Relaxed structures: C2/m In2Si2O7(110) on P63/mmc BN(0001)

2 cells of In2Si2O7(110) on 9 of BN(0001), with [1-12] along [5-4-10]; the film is strained by +0.3% and −4.1% in the plane and +2.1% along its normal. The learned potential PET-MAD placed the film on the substrate, for up to three pairs of terminations. DFT then relaxed up to 6 Å on each side of the interface, with the rest of the substrate held and the rest of the film rigid, and the same atoms of each slab alone.

The strained slab of C2/m In2Si2O7(110) alone (16 In, 56 O and 16 Si atoms), relaxed in r2SCAN+rVV10:
88
Lattice="-1.2511 6.5011 0 -7.5069 0 0 0 0 33.6" pbc="T T F"
O -2.439 0.796 6.678
O -6.818 4.047 6.678
O -6.292 1.334 6.911
O -3.164 4.584 6.911
In -2.512 2.713 7.388
In -6.891 5.964 7.388
Si -6.697 2.733 7.638
Si -3.569 5.984 7.638
O -0.649 2.668 8.425
O -5.028 5.918 8.425
O -5.616 3.009 8.825
O -2.488 6.26 8.825
O -3.124 2.439 9.367
O -7.503 5.69 9.367
Si -4.59 2.693 10.028
Si -1.462 5.944 10.028
In -1.239 2.572 10.497
In -5.618 5.823 10.497
O -4.983 1.355 10.845
O -1.855 4.605 10.845
O -0.312 0.741 11.002
O -4.691 3.992 11.002
O -2.672 2.424 12.097
O -7.272 3.025 12.106
O -7.051 5.674 12.097
O -4.144 6.276 12.106
In -6.313 1.198 12.544
In -3.185 4.448 12.544
Si -3.005 1.127 12.999
Si -7.383 4.378 12.999
O -4.443 1.288 13.74
O -1.315 4.538 13.74
O -1.896 1.054 14.159
O -6.274 4.304 14.159
O -6.851 0.814 14.572
O -3.723 4.065 14.572
Si -0.782 0.975 15.315
Si -5.161 4.226 15.315
In -4.979 0.904 15.768
In -1.851 4.154 15.768
O -0.89 2.328 16.209
O -5.493 2.928 16.214
O -5.269 5.578 16.209
O -2.365 6.178 16.214
O -6.394 0.725 17.384
O -3.487 1.327 17.393
O -3.266 3.976 17.384
O -7.866 4.577 17.393
In -6.906 2.75 17.831
In -3.778 6 17.831
Si -3.598 2.679 18.286
Si -7.977 5.93 18.286
O -5.037 2.84 19.027
O -1.909 6.091 19.027
O -2.489 2.606 19.446
O -6.868 5.856 19.446
O -7.445 2.366 19.859
O -4.317 5.617 19.859
Si -1.376 2.528 20.601
Si -5.755 5.778 20.601
In -5.572 2.456 21.055
In -2.445 5.707 21.055
O -4.611 0.629 21.496
O -1.708 1.229 21.501
O -1.484 3.88 21.496
O -6.087 4.48 21.501
O -4.069 2.911 22.606
O -8.448 6.161 22.606
O -6.9 2.296 22.76
O -3.772 5.547 22.76
In -3.143 1.079 23.103
In -7.522 4.329 23.103
Si -7.3 0.96 23.574
Si -4.172 4.211 23.574
O -1.259 1.218 24.228
O -5.638 4.469 24.228
O -6.284 0.651 24.79
O -3.156 3.902 24.79
O -3.736 0.982 25.178
O -8.114 4.232 25.178
Si -5.19 0.918 25.969
Si -2.063 4.168 25.969
In -1.867 0.933 26.207
In -6.246 4.184 26.207
O -5.583 2.319 26.701
O -2.455 5.569 26.701
O -1.943 2.853 26.928
O -6.322 6.104 26.928
